Relaxed point defects in Sr2Cu2MgO2S2 (I4/mmm)

Each is one defect in a periodic cell, named by the atoms that it adds and removes. Nearby atoms may have rearranged, and its site needn't be the most stable one. Unless it was free, the lattice is the bulk crystal's, which may come from another functional.

One interstitial O atom (Cu18Mg9O19S18Sr18, charge -1, atomic moments summing to 0.8 μB), loosely relaxed in r2SCAN:
82
Lattice="12.0003 0 0 0 12.0003 0 6.0001 6.0001 8.7922" pbc="T T T"
O 4.012 2.006 0.018
O 12.01 2.007 0.017
O 2.011 4.008 0.02
Mg 4.03 4.025 0.044
O 6.024 4.006 0.027
O 9.998 4.007 0.026
Mg 11.992 4.026 0.041
O 4.014 6.019 0.029
O 12.009 6.02 0.026
O 4.012 9.994 0.022
O 12.011 9.993 0.02
O 2.011 12.005 0.014
Mg 4.03 11.987 0.034
O 6.023 12.005 0.023
O 9.998 12.005 0.024
Mg 11.992 11.987 0.031
Sr 2.008 2.008 1.61
Sr 6.016 2.008 1.619
Sr 10 2.009 1.616
Sr 2.008 6.02 1.617
Sr 6.145 6.149 1.578
Sr 9.872 6.147 1.579
Sr 6.141 9.879 1.567
Sr 9.875 9.877 1.57
Sr 2.008 10.003 1.613
O 8.011 8.026 1.763
S 4.036 4.02 3.019
S 8.018 4.015 3.008
S 12.003 4.02 3.022
S 4.028 8.007 3.003
S 11.996 8.006 3.007
S 4.034 11.985 3.016
S 8.018 11.981 3.002
S 12.002 11.986 3.016
S 8.006 7.995 3.91
Cu 10.03 4.03 4.375
Cu 14.032 4.033 4.358
Cu 6.031 4.052 4.38
Cu 4.046 6.007 4.378
Cu 11.982 6.012 4.377
Cu 14.02 8.019 4.397
Cu 4.038 10.01 4.379
Cu 11.984 10.005 4.378
Cu 6.027 11.973 4.381
Cu 10.025 11.98 4.375
Cu 14.024 11.997 4.361
Cu 4.011 13.997 4.359
Cu 8 13.984 4.397
Cu 11.986 13.995 4.36
Cu 8.044 5.777 4.5
Cu 5.783 8.018 4.499
Cu 10.23 8.017 4.498
Cu 8.032 10.224 4.497
S 14.009 6.043 5.697
S 14.01 9.985 5.702
S 6.031 14.009 5.695
S 9.978 14.006 5.7
S 14.003 14.01 5.667
S 5.959 5.962 5.841
S 10.064 5.959 5.841
S 5.961 10.06 5.841
S 10.059 10.061 5.843
Sr 12.003 11.992 7.13
Sr 16.025 11.993 7.13
Sr 12.004 16.016 7.119
Sr 16.026 16.016 7.119
Sr 8.015 8.001 7.156
Sr 12.009 8.005 7.204
Sr 16.02 8.004 7.204
Sr 8.015 11.997 7.207
Sr 8.016 16.007 7.199
O 14.011 11.975 8.591
O 11.98 14.008 8.582
Mg 14.01 14.009 8.612
O 16.043 14.008 8.583
O 14.012 16.039 8.575
Mg 14.011 6.007 8.734
Mg 14.011 10.005 8.748
Mg 6.012 14.006 8.735
Mg 10.01 14.006 8.739
O 14.011 8.006 8.763
O 8.01 14.006 8.761

One interstitial S atom (Cu18Mg9O18S19Sr18, charge -2), loosely relaxed in r2SCAN:
82
Lattice="12.0003 0 0 0 12.0003 0 6.0001 6.0001 8.7922" pbc="T T T"
Mg 7.986 7.975 0.011
O 3.986 9.994 0.048
O 1.973 3.992 0.142
Mg 8.005 3.989 0.074
Mg 3.993 8.006 0.127
Mg 3.993 11.982 0.103
O 4.009 1.947 0.243
Mg 4.028 3.994 0.217
O 6.062 3.992 0.312
O 4.004 6.043 0.26
Sr 10.049 9.996 1.291
Sr 10.012 1.982 1.535
Sr 10.015 5.996 1.538
Sr 1.976 2.01 1.605
Sr 1.982 5.97 1.62
Sr 1.917 9.997 1.577
Sr 6.017 9.996 1.611
Sr 5.973 2.019 1.706
Sr 5.963 5.958 1.721
S 7.857 7.78 2.78
S 12.101 7.825 2.77
S 12.08 12.145 2.761
S 7.836 12.163 2.824
S 8.067 3.979 3.043
S 11.971 3.983 3.001
S 3.941 11.954 3.036
S 3.965 8.023 3.052
S 3.986 3.984 3.151
S 9.763 9.94 3.903
Cu 8.113 6.071 4.326
Cu 10.254 7.788 4.319
Cu 6.131 8.042 4.33
Cu 3.838 9.994 4.318
Cu 5.973 12.076 4.342
Cu 10.212 12.139 4.336
Cu 8.099 13.917 4.33
Cu 12.013 13.97 4.344
Cu 6.141 4.023 4.42
Cu 10.037 3.993 4.354
Cu 13.915 3.984 4.369
Cu 12.049 5.98 4.352
Cu 3.976 6.067 4.377
Cu 13.816 8.037 4.35
Cu 7.663 10.182 4.441
Cu 13.743 11.922 4.371
Cu 3.941 13.9 4.368
Cu 11.748 10.018 4.975
S 6.02 6.022 5.687
S 10.021 6.004 5.724
S 13.979 6.005 5.72
S 5.902 9.996 5.714
S 13.899 9.987 5.707
S 6.014 14.004 5.701
S 10.02 13.968 5.712
S 13.966 13.97 5.71
S 10.153 10.02 6.707
Sr 15.992 15.984 7.018
Sr 15.977 8.002 7.097
Sr 15.967 11.978 7.107
Sr 8.057 15.99 7.129
Sr 8.093 8.042 7.16
Sr 8.087 11.963 7.194
Sr 11.985 15.982 7.169
Sr 11.981 7.968 7.299
Sr 11.989 12.022 7.319
Mg 6.026 6.024 8.64
O 16.004 6.014 8.635
O 5.999 8.013 8.635
O 5.993 11.97 8.643
O 16.005 13.972 8.641
O 6.036 15.993 8.609
O 8.016 5.994 8.691
O 14.017 7.998 8.722
Mg 6 9.991 8.73
O 14.024 11.977 8.716
Mg 6.023 13.962 8.655
O 8.015 13.997 8.707
O 13.992 15.99 8.689
Mg 13.986 6.002 8.766
O 15.999 9.985 8.767
O 11.982 14.025 8.763
O 11.985 17.958 8.752

One interstitial S atom (Cu18Mg9O18S19Sr18, charge -1, atomic moments summing to 0.7 μB), loosely relaxed in r2SCAN:
82
Lattice="12.0003 0 0 0 12.0003 0 6.0001 6.0001 8.7922" pbc="T T T"
O 1.996 3.989 0.044
Mg 3.992 7.994 0.046
Mg 3.993 11.99 0.015
Mg 7.994 11.989 0.038
O 4.005 1.967 0.128
Mg 4.03 3.996 0.141
Mg 8.01 3.986 0.054
Mg 7.999 7.985 0.08
O 6.051 3.991 0.225
O 3.998 6.023 0.164
Sr 10.042 9.992 1.489
Sr 1.974 1.99 1.572
Sr 5.966 2.018 1.647
Sr 10.021 1.99 1.556
Sr 1.977 5.988 1.594
Sr 10.018 5.974 1.554
Sr 1.953 9.992 1.568
Sr 5.962 9.991 1.573
Sr 5.958 5.959 1.669
S 7.835 7.782 2.81
S 7.824 12.137 2.849
S 12.084 7.899 2.888
S 12.072 12.052 2.894
S 11.994 3.977 3.01
S 3.962 8.009 3.029
S 3.933 11.969 3.013
S 3.986 3.987 3.078
S 8.038 3.963 3.053
S 9.56 9.872 4.218
Cu 8.062 6.021 4.326
Cu 10.156 7.692 4.251
Cu 6.042 8.029 4.313
Cu 3.898 9.993 4.343
Cu 7.422 10.258 4.303
Cu 5.879 12.188 4.313
Cu 10.17 12.153 4.29
Cu 8.08 13.929 4.329
Cu 6.056 4.022 4.405
Cu 10.034 3.978 4.357
Cu 13.974 3.998 4.363
Cu 3.999 6.033 4.376
Cu 12.061 5.964 4.357
Cu 13.931 8.012 4.355
Cu 13.915 11.98 4.372
Cu 3.952 13.977 4.369
Cu 12.037 13.992 4.357
Cu 11.891 10.086 4.687
S 6.005 6.013 5.714
S 10.016 5.975 5.735
S 14.001 5.991 5.726
S 13.971 9.987 5.726
S 6.003 14.017 5.735
S 10.016 13.962 5.72
S 13.99 13.993 5.724
S 5.86 9.976 5.781
S 10.319 10.059 6.555
Sr 15.983 7.979 7.134
Sr 8.095 8.052 7.121
Sr 15.98 11.993 7.139
Sr 8.028 15.986 7.126
Sr 15.985 15.985 7.118
Sr 12.049 7.944 7.233
Sr 8.08 11.957 7.164
Sr 12.017 15.983 7.161
Sr 12.074 12.064 7.258
Mg 6.019 6.007 8.672
O 8.008 5.997 8.701
O 11.99 5.965 8.741
O 16.007 5.994 8.729
O 6.007 7.998 8.698
Mg 6.006 9.986 8.722
O 6.004 11.976 8.695
O 14.032 11.983 8.743
Mg 6.014 13.973 8.7
O 8.006 13.99 8.715
O 16.009 13.986 8.735
O 6.019 15.991 8.691
O 14.018 7.987 8.752
O 16.006 9.981 8.781
O 11.989 14.019 8.755
O 9.983 15.991 8.785
O 14.004 15.989 8.765

One interstitial Sr atom (Cu18Mg9O18S18Sr19, charge +2), loosely relaxed in r2SCAN:
82
Lattice="12.0003 0 0 0 12.0003 0 6.0001 6.0001 8.7922" pbc="T T T"
O 3.99 1.974 0.112
O 1.968 4.001 0.122
Mg 3.993 3.999 0.089
O 6.019 3.998 0.103
O 3.991 6.027 0.112
Sr 9.989 10.01 1.091
Sr 5.974 10.012 1.428
Sr 9.976 2.028 1.456
Sr 9.977 5.982 1.452
Sr 2.013 10.007 1.477
Sr 1.978 1.987 1.584
Sr 6.004 1.989 1.569
Sr 1.978 6.017 1.58
Sr 6 6.003 1.561
S 8.033 3.989 2.993
S 11.959 3.99 3.001
S 3.983 8.026 2.994
S 3.995 11.946 3.006
S 4.005 3.984 3.067
S 8.004 8.007 3.098
S 11.924 8.037 3.108
S 11.928 11.944 3.111
S 8.005 11.962 3.101
Sr 9.917 9.989 3.961
Cu 10.028 7.164 4.168
Cu 7.093 9.879 4.154
Cu 12.745 9.975 4.174
Cu 10.007 12.805 4.153
Cu 6.023 3.988 4.294
Cu 13.991 3.991 4.291
Cu 10.001 4.056 4.331
Cu 12.155 5.884 4.322
Cu 3.957 5.978 4.295
Cu 5.874 7.742 4.284
Cu 4.255 9.965 4.307
Cu 5.938 12.119 4.319
Cu 3.996 13.956 4.29
Cu 7.87 14.087 4.347
Cu 12.133 14.081 4.33
Cu 7.874 5.867 4.354
Cu 14.128 7.907 4.385
Cu 14.113 12.08 4.376
S 5.995 5.991 5.748
S 13.981 6.015 5.733
S 5.99 13.995 5.732
S 13.981 13.991 5.724
S 14.131 10.007 5.839
S 9.955 5.901 5.914
S 9.968 14.115 5.875
S 5.932 10.053 5.963
S 10.007 10.004 6.44
Sr 15.997 15.988 6.89
Sr 16.014 8.014 7.096
Sr 16.002 11.994 7.097
Sr 7.998 15.991 7.111
Sr 11.979 15.996 7.081
Sr 8.012 8.016 7.186
Sr 11.978 8.016 7.165
Sr 8.017 11.987 7.185
Sr 11.977 11.983 7.159
Mg 6.003 6.013 8.61
Mg 13.981 6.016 8.577
O 15.992 6.01 8.613
Mg 6.002 13.99 8.615
Mg 13.978 13.99 8.583
O 15.99 13.999 8.616
O 5.994 16.001 8.626
O 13.983 16.002 8.601
O 11.999 5.997 8.73
O 14 7.995 8.726
Mg 13.987 10 8.736
O 13.996 12.008 8.729
O 11.998 14.009 8.732
O 7.981 5.992 8.765
Mg 9.989 6.006 8.753
O 5.983 7.994 8.76
Mg 5.998 10.004 8.772
O 15.992 10.005 8.762
O 17.983 12.013 8.771
O 7.983 14.012 8.762
Mg 9.991 13.997 8.757
O 9.986 16.001 8.763

One interstitial Sr atom (Cu18Mg9O18S18Sr19, charge +1, atomic moments summing to 0.6 μB), loosely relaxed in r2SCAN:
82
Lattice="12.0003 0 0 0 12.0003 0 6.0001 6.0001 8.7922" pbc="T T T"
O 3.99 1.974 0.136
Mg 3.993 3.999 0.119
O 6.02 3.997 0.127
O 3.99 6.03 0.125
O 1.971 4 0.154
Sr 9.988 10.01 1.126
Sr 9.98 5.991 1.427
Sr 5.984 10.002 1.407
Sr 9.98 2.028 1.464
Sr 2.014 10.002 1.482
Sr 1.97 1.978 1.594
Sr 6.011 1.978 1.57
Sr 1.967 6.024 1.581
Sr 6.007 6.011 1.552
S 8.03 3.97 3
S 11.952 3.978 3.026
S 3.944 8.019 3.001
S 3.966 11.949 3.023
S 4.001 3.987 3.082
S 8.016 7.965 3.089
S 11.93 8.031 3.11
S 11.917 11.918 3.114
S 8.036 11.962 3.089
Sr 9.878 9.936 3.989
Cu 9.982 7.068 4.134
Cu 7.008 9.899 4.101
Cu 9.984 12.795 4.141
Cu 4.451 9.965 4.241
Cu 12.737 9.974 4.166
Cu 6.02 3.981 4.296
Cu 13.979 3.993 4.29
Cu 9.987 4.256 4.323
Cu 7.819 5.867 4.313
Cu 12.166 5.91 4.307
Cu 3.952 5.994 4.294
Cu 5.871 7.749 4.277
Cu 5.949 12.14 4.296
Cu 3.998 13.951 4.29
Cu 7.871 14.082 4.349
Cu 12.11 14.06 4.341
Cu 14.103 7.913 4.386
Cu 14.091 12.073 4.375
S 5.993 5.994 5.75
S 13.982 6.01 5.741
S 5.995 13.989 5.732
S 13.982 13.99 5.722
S 14.1 10 5.861
S 9.984 14.13 5.858
S 9.982 5.948 5.993
S 5.987 10.035 6.044
S 10.015 10.014 6.479
Sr 15.998 15.99 6.884
Sr 16.018 8.025 7.091
Sr 16.009 11.973 7.076
Sr 8.008 15.998 7.109
Sr 11.978 16 7.072
Sr 8.019 8.025 7.194
Sr 11.98 8.027 7.17
Sr 8.029 11.987 7.185
Sr 11.978 11.98 7.154
Mg 6.002 6.01 8.619
Mg 13.987 6.015 8.579
O 15.994 6.003 8.609
Mg 6.003 13.992 8.606
Mg 13.983 13.987 8.564
O 15.992 14.006 8.597
O 5.989 15.999 8.626
O 13.996 15.999 8.592
O 12.007 6 8.734
O 14.005 7.993 8.722
Mg 13.985 9.999 8.723
O 13.999 12.007 8.708
O 7.982 14.015 8.743
Mg 9.991 13.996 8.743
O 12.002 14.004 8.711
O 7.978 5.99 8.77
Mg 9.99 6.007 8.755
O 17.984 7.985 8.774
Mg 6.004 10.003 8.759
O 15.991 9.999 8.762
O 5.988 12.019 8.774
O 9.986 15.999 8.758

One interstitial Cu atom (Cu19Mg9O18S18Sr18, charge +1), loosely relaxed in r2SCAN:
82
Lattice="12.0003 0 0 0 12.0003 0 6.0001 6.0001 8.7922" pbc="T T T"
O 6.014 4.015 0.009
O 4.008 6.011 0.014
O 2.009 8.008 -0.001
Mg 4.006 8.007 0.011
O 6.01 8.007 0.002
Mg 8.014 8.012 0.004
Sr 10.031 10.038 1.517
Sr 1.988 2.001 1.569
Sr 5.985 2.047 1.577
Sr 10.017 2.009 1.581
Sr 2.026 5.991 1.595
Sr 5.994 6 1.607
Sr 10.014 5.974 1.564
Sr 2.003 10.029 1.586
Sr 5.969 10.02 1.567
S 12.126 8.043 2.93
S 12.006 3.916 2.985
S 4.033 4.014 3.031
S 8.025 4.009 3.013
S 7.959 7.948 2.994
S 4.019 8.01 3.016
S 3.945 11.993 3.004
S 11.979 11.968 3.032
S 8.028 12.107 2.956
Cu 9.136 9.164 4.339
Cu 5.698 12.452 4.33
Cu 3.809 14.043 4.311
Cu 14.085 3.888 4.357
Cu 10.038 3.951 4.383
Cu 6.044 4.062 4.378
Cu 12.321 5.617 4.417
Cu 4.055 6.026 4.381
Cu 8.047 5.982 4.365
Cu 10.656 7.338 4.366
Cu 14.049 7.987 4.379
Cu 6.001 8.067 4.361
Cu 11.876 9.896 4.369
Cu 3.946 10.012 4.386
Cu 7.274 10.643 4.369
Cu 9.917 11.911 4.365
Cu 13.929 11.981 4.382
Cu 11.965 13.916 4.385
Cu 7.978 14.05 4.379
S 6.022 6.029 5.738
S 13.971 10.003 5.73
S 9.996 13.987 5.736
S 9.971 5.891 5.82
S 14.064 6.018 5.767
S 13.972 13.989 5.766
S 6.024 14.094 5.796
S 5.871 9.947 5.854
S 10.13 10.142 5.952
Sr 16.013 16.002 7.133
Sr 8.002 7.995 7.166
Sr 12.048 8 7.188
Sr 15.993 7.995 7.166
Sr 8.009 12.043 7.194
Sr 12.04 12.031 7.19
Sr 15.983 12.012 7.163
Sr 8.012 15.988 7.168
Sr 12.021 15.964 7.177
Mg 6.009 6.008 8.734
O 8.009 6.01 8.764
Mg 10.009 6.011 8.757
O 12.007 6.006 8.772
Mg 14.004 6.004 8.766
O 16.006 6.007 8.753
O 6.005 8.002 8.772
O 10.01 8.009 8.761
O 14.006 8.006 8.781
Mg 6.008 10.005 8.751
O 8.007 10.005 8.765
Mg 10.009 10.011 8.768
Mg 14.01 10.008 8.789
O 16.006 10.005 8.774
O 6.007 12.006 8.773
O 14.013 12.011 8.791
Mg 6.008 14.006 8.771
O 16.01 14.01 8.779
O 6.011 16.01 8.751
O 10.006 16.007 8.78
O 14.006 16.007 8.783

One interstitial Mg atom (Cu18Mg10O18S18Sr18, charge +2), loosely relaxed in r2SCAN:
82
Lattice="12.0003 0 0 0 12.0003 0 6.0001 6.0001 8.7922" pbc="T T T"
Mg 0.002 0.003 0.002
O 3.997 1.997 0.002
O 8.019 1.983 0.004
O 5.997 3.999 0.001
Mg 8.004 3.999 0.003
O 8.017 6.015 0
O 8.072 9.999 0.004
O 9.997 11.926 0.009
O 1.982 11.976 0.001
Mg 3.998 11.991 0.005
O 6.014 11.979 0.005
Mg 7.993 12.004 0.013
Sr 1.986 1.997 1.603
Sr 5.998 1.999 1.612
Sr 9.998 2.008 1.612
Sr 1.986 6.008 1.595
Sr 5.997 6.007 1.603
Sr 9.998 6.001 1.606
Sr 1.994 10 1.61
Sr 5.992 9.999 1.609
Sr 9.997 10.007 2.579
S 8.075 4 2.962
S 11.931 4.001 2.965
S 4 8.065 2.963
S 4.002 11.921 2.963
S 7.983 7.977 3.094
S 12.018 7.977 3.09
S 7.981 12.014 3.107
S 12.02 12.017 3.098
S 3.999 3.999 3.188
Cu 6.254 4.016 4.278
Cu 13.762 4.013 4.271
Cu 3.976 6.233 4.268
Cu 3.973 13.74 4.281
Cu 10.006 4.007 4.394
Cu 8.043 5.959 4.393
Cu 11.956 5.959 4.394
Cu 5.947 8.036 4.396
Cu 14.038 8.038 4.394
Cu 3.99 9.99 4.393
Cu 14.037 11.946 4.391
Cu 5.952 11.951 4.393
Cu 8.042 14.046 4.396
Cu 11.956 14.048 4.397
Cu 10.008 7.764 4.518
Cu 7.74 9.975 4.505
Cu 12.232 9.977 4.522
Cu 10.012 12.257 4.512
S 9.999 10.001 5.602
S 6.013 6.021 5.692
S 13.977 6.019 5.699
S 6.013 13.982 5.682
S 13.975 13.983 5.693
S 9.998 5.932 5.825
S 5.922 10 5.825
S 14.066 9.999 5.825
S 9.997 14.078 5.827
Sr 16.002 15.992 6.21
Sr 7.996 7.987 7.187
Sr 12.007 7.988 7.194
Sr 15.998 7.997 7.182
Sr 7.996 12 7.177
Sr 12.007 11.999 7.184
Sr 15.997 11.991 7.176
Sr 8.005 15.999 7.176
Sr 12 15.999 7.182
O 17.976 7.983 8.788
O 7.995 9.999 8.786
Mg 9.996 9.998 8.791
O 15.997 10 8.79
Mg 17.989 9.999 8.785
O 9.997 11.999 8.786
O 17.977 12.015 8.784
Mg 6.002 13.995 8.776
O 7.982 14.021 8.784
Mg 9.998 14.005 8.784
O 12.014 14.018 8.788
Mg 13.993 13.994 8.786
O 15.998 14.073 8.778
O 9.997 15.998 8.791
Mg 15.999 16 8.791
O 17.924 15.999 8.784

O in place of one Sr atom (Cu18Mg9O19S18Sr17, charge -2, atomic moments summing to 1.9 μB), loosely relaxed in r2SCAN:
81
Lattice="12.0003 0 0 0 12.0003 0 6.0001 6.0001 8.7922" pbc="T T T"
O 12.003 5.981 0.012
O 1.994 8.007 0.011
O 10.011 8.006 0.003
O 3.988 10.002 0.01
O 8.024 10.001 0
O 6.008 11.993 0.018
O 6.003 3.885 0.095
O 3.894 5.991 0.095
O 8.111 5.992 0.092
O 6.003 8.106 0.101
Mg 12.004 11.988 0.111
Sr 6 5.998 1.34
Sr 2.02 2.006 1.619
Sr 6.002 1.993 1.628
Sr 9.985 2.008 1.612
Sr 2.007 5.986 1.627
Sr 10 5.988 1.629
Sr 2.021 9.972 1.638
Sr 6.004 9.991 1.636
Sr 9.986 9.975 1.632
S 12.022 11.947 2.721
S 4.015 3.991 3.041
S 7.997 4 3.031
S 4.011 7.981 3.055
S 8.01 7.979 3.053
S 12.008 7.978 3.081
S 3.974 11.987 3.119
S 12.006 3.902 3.165
S 8.081 11.992 3.16
Cu 6.005 4.021 4.359
Cu 9.939 4.072 4.429
Cu 14.072 4.071 4.43
Cu 4.026 5.987 4.361
Cu 7.972 5.987 4.363
Cu 11.997 5.989 4.404
Cu 6.009 7.967 4.357
Cu 10.014 7.978 4.409
Cu 14.021 7.966 4.405
Cu 7.943 9.933 4.427
Cu 4.04 9.953 4.416
Cu 6.006 12.002 4.404
Cu 4.039 14.011 4.414
Cu 7.932 14.053 4.423
Cu 10.121 12.088 4.642
Cu 11.966 13.95 4.639
Cu 13.779 12.083 4.711
Cu 11.964 10.316 4.758
O 11.927 12.181 5.536
S 14.071 9.924 5.75
S 6.001 5.993 5.753
S 10.004 6.006 5.791
S 13.995 6.007 5.793
S 9.91 9.902 5.773
S 5.995 9.996 5.79
S 5.994 13.994 5.789
S 9.85 14.15 5.806
S 14.128 14.124 5.795
Sr 7.994 7.964 7.189
Sr 12.006 8.027 7.192
Sr 16.023 7.969 7.18
Sr 8.038 11.998 7.202
Sr 15.978 11.995 7.196
Sr 7.976 16.016 7.21
Sr 12.002 15.962 7.21
Sr 16.04 16.01 7.199
Mg 14.006 5.992 8.749
Mg 6.003 9.987 8.735
Mg 10.035 10.022 8.704
Mg 13.971 10.024 8.702
Mg 10.031 13.964 8.714
Mg 13.973 13.962 8.71
O 8.011 5.995 8.777
Mg 10.006 5.992 8.775
O 15.998 5.994 8.776
O 6.003 7.996 8.778
O 9.99 7.984 8.786
O 14.021 7.985 8.777
O 7.996 9.971 8.779
O 16.009 9.972 8.773
Mg 6.004 13.985 8.789
O 6.003 15.981 8.778

O in place of one Sr atom (Cu18Mg9O19S18Sr17, charge -4), loosely relaxed in r2SCAN:
81
Lattice="12.0003 0 0 0 12.0003 0 6.0001 6.0001 8.7922" pbc="T T T"
O 1.957 8.03 0.031
Mg 3.96 8.003 0.023
O 8 9.975 0.003
O 11.972 10.003 0.009
O 1.97 12.007 0.045
O 5.959 3.899 0.053
O 3.963 10.013 0.053
Mg 3.993 11.998 0.093
Mg 11.966 12.023 0.076
O 8.077 6.042 0.511
Sr 5.935 5.964 1.41
Sr 9.937 2.099 1.511
Sr 1.94 5.963 1.528
Sr 6.055 2.047 1.568
Sr 10.057 5.945 1.571
Sr 6.011 9.99 1.584
Sr 9.986 9.976 1.636
Sr 1.962 2.048 1.652
Sr 1.94 9.991 1.791
S 11.936 12.06 2.845
S 4.056 7.931 2.916
S 11.927 7.882 2.918
S 4.035 4.033 2.954
S 11.965 4.016 2.961
S 4.103 12.023 2.951
S 8.017 11.99 3
S 8.029 3.94 3.149
S 7.992 8.019 3.087
Cu 13.927 4.183 4.263
Cu 11.914 5.945 4.326
Cu 3.931 5.996 4.27
Cu 7.975 5.999 4.343
Cu 13.859 7.671 4.267
Cu 5.949 7.979 4.326
Cu 8.044 10.019 4.35
Cu 4.141 10.077 4.321
Cu 6.045 12.044 4.334
Cu 8.162 13.892 4.343
Cu 4.193 14.016 4.307
Cu 10.086 3.928 4.375
Cu 5.975 4.051 4.36
Cu 10.04 7.964 4.372
Cu 10.495 12.315 4.585
Cu 13.032 12.675 4.714
S 14.148 9.597 5.371
S 14.238 14.315 5.551
S 5.976 6.005 5.746
S 9.988 9.908 5.739
S 6.046 10.001 5.721
S 6.079 14.02 5.746
S 13.995 5.943 5.799
S 9.98 5.966 5.763
Cu 12.077 10.677 5.772
S 9.96 14.078 5.917
O 13.265 11.822 6.877
Cu 11.653 12.857 6.86
Sr 15.814 12.056 6.982
Sr 12.003 7.947 7.139
Sr 15.937 8 7.071
Sr 8.042 12.006 7.102
Sr 12.024 15.982 7.129
Sr 8.006 7.961 7.173
Sr 7.99 16.017 7.249
Sr 16.009 15.999 7.161
Mg 13.83 10.293 8.411
O 15.926 10.05 8.541
Mg 5.952 10.021 8.568
Mg 10.015 10.017 8.635
O 12.004 5.978 8.75
O 5.947 8.028 8.709
O 13.99 8.005 8.691
O 7.972 9.974 8.705
O 6.008 11.994 8.653
Mg 13.955 13.903 8.721
Mg 5.969 13.98 8.742
O 15.978 13.994 8.675
Mg 13.997 5.991 8.754
O 15.976 6 8.779
O 9.972 7.981 8.767
O 9.881 12.005 8.784
O 11.963 14.054 8.76

O in place of one Sr atom (Cu18Mg9O19S18Sr17, charge -3, atomic moments summing to 0.9 μB), relaxed in r2SCAN:
81
Lattice="12.0003 0 0 0 12.0003 0 6.0001 6.0001 8.7922" pbc="T T T"
O 1.973 0.003 0.004
Mg 11.968 0.023 0.027
O 3.891 6.006 0.003
O 1.96 8.032 0.004
Mg 7.989 7.959 0.008
O 3.988 10.006 0.017
O 7.982 9.995 0.029
Mg 3.987 12.005 0.039
O 5.945 3.896 0.142
O 8.075 6.066 0.492
Sr 5.932 5.962 1.438
Sr 9.949 2.083 1.529
Sr 1.945 5.966 1.53
Sr 1.963 2.04 1.591
Sr 6.023 2.024 1.598
Sr 10.058 5.954 1.607
Sr 5.99 10.015 1.574
Sr 9.99 9.999 1.635
Sr 1.946 10.003 1.742
S 11.889 12.04 2.83
S 4.05 7.944 2.922
S 11.938 7.887 2.909
S 4.076 12.037 2.934
S 4.001 4.013 2.992
S 11.981 4.006 2.979
S 7.999 12.001 2.998
S 7.985 8.028 3.069
S 8.03 3.943 3.156
Cu 13.872 7.669 4.228
Cu 13.956 4.102 4.292
Cu 11.94 5.941 4.337
Cu 3.957 5.995 4.3
Cu 7.96 6.002 4.339
Cu 5.952 7.996 4.329
Cu 8.017 10.016 4.341
Cu 4.151 10.104 4.286
Cu 6.019 12.038 4.35
Cu 4.107 13.981 4.326
Cu 10.083 3.912 4.383
Cu 5.962 4.034 4.369
Cu 10.056 7.997 4.354
Cu 8.183 13.887 4.358
Cu 12.846 12.981 4.541
Cu 10.409 12.159 4.64
S 14.163 9.606 5.318
Cu 12.258 10.754 5.624
S 5.972 6.011 5.742
S 9.98 5.987 5.739
S 6.034 10.011 5.722
S 10.036 9.973 5.684
S 6.052 14.015 5.734
S 14.175 14.247 5.674
S 13.993 5.952 5.775
S 10.015 14.023 5.898
O 13.271 11.552 6.993
Cu 11.839 12.801 6.971
Sr 8.006 7.981 7.136
Sr 15.942 8.006 7.088
Sr 8.026 12.009 7.117
Sr 15.826 12.03 7.053
Sr 12.02 16.013 7.116
Sr 12.001 7.996 7.153
Sr 7.987 16.005 7.214
Sr 16.008 16.005 7.167
Mg 13.851 10.217 8.548
Mg 5.956 10.019 8.599
O 15.933 10.038 8.603
O 11.983 14.008 8.643
O 11.996 5.996 8.73
O 5.957 8.025 8.703
O 9.96 7.993 8.722
O 13.986 8.031 8.702
O 7.975 9.981 8.697
Mg 10.014 10.025 8.659
O 5.993 11.996 8.666
O 15.984 14.018 8.704
Mg 13.989 6.013 8.772
O 15.972 6.009 8.757
Mg 9.959 13.995 8.76
Mg 17.97 13.988 8.752
O 17.976 16.012 8.788

O in place of one Cu atom (Cu17Mg9O19S18Sr18, charge -1), loosely relaxed in r2SCAN:
81
Lattice="12.0003 0 0 0 12.0003 0 6.0001 6.0001 8.7922" pbc="T T T"
Mg 7.973 4.001 0.01
O 1.972 8 0.004
O 7.972 10.017 0.046
O 7.976 5.986 0.063
O 5.949 7.999 0.097
Sr 1.938 2.003 1.634
Sr 5.985 2.001 1.573
Sr 10.005 2.004 1.624
Sr 1.955 6.015 1.578
Sr 5.97 6.01 1.608
Sr 9.969 6.014 1.607
Sr 1.952 9.998 1.568
Sr 5.975 9.995 1.604
Sr 9.964 9.993 1.602
S 11.935 4.069 2.928
S 11.94 11.925 2.925
S 4.004 4.006 2.98
S 7.985 3.987 3.03
S 11.977 8.004 3.037
S 4.006 11.984 2.98
S 7.985 12.006 3.027
S 3.956 7.992 3.051
S 7.98 7.995 3.059
Cu 13.848 4.122 4.293
Cu 13.867 11.905 4.269
Cu 10.055 3.937 4.379
Cu 5.994 4.016 4.366
Cu 3.939 5.951 4.367
Cu 7.981 5.975 4.387
Cu 11.93 5.979 4.363
Cu 5.977 8.013 4.389
Cu 9.983 8.007 4.387
Cu 13.963 8.036 4.37
Cu 3.941 10.02 4.361
Cu 7.976 10.012 4.386
Cu 11.937 10.025 4.365
Cu 5.997 11.989 4.363
Cu 10.062 12.067 4.376
Cu 4.27 14.003 4.382
Cu 8.087 13.992 4.37
S 14.133 14.017 5.14
S 5.958 6.001 5.724
S 9.97 5.998 5.735
S 13.957 6 5.727
S 5.955 10.012 5.731
S 9.969 10.01 5.735
S 13.958 10.037 5.735
S 6.074 14.002 5.762
S 9.999 14.001 5.756
O 13.721 13.973 6.751
Sr 8 11.995 7.143
Sr 12.004 15.931 7.143
Sr 7.999 15.997 7.14
Sr 7.975 7.998 7.171
Sr 11.972 8.001 7.156
Sr 15.978 7.998 7.16
Sr 15.929 12.036 7.156
Sr 12 12.053 7.157
Sr 15.925 15.965 7.151
O 11.978 6.001 8.747
O 15.968 5.996 8.742
O 15.969 10.005 8.744
O 5.967 12.011 8.714
Mg 5.976 14 8.735
O 5.962 15.989 8.706
O 7.971 6.002 8.771
Mg 9.978 5.997 8.772
Mg 13.973 6.003 8.789
O 9.969 8.001 8.78
O 13.986 8.003 8.781
O 17.971 7.999 8.771
O 7.972 9.998 8.779
Mg 9.978 10.005 8.779
O 11.977 10 8.754
Mg 17.967 10.015 8.78
O 9.972 12.002 8.761
Mg 9.968 14 8.788
Mg 13.964 14 8.772
O 15.981 14 8.784
O 9.976 15.999 8.754
Mg 17.966 17.984 8.776
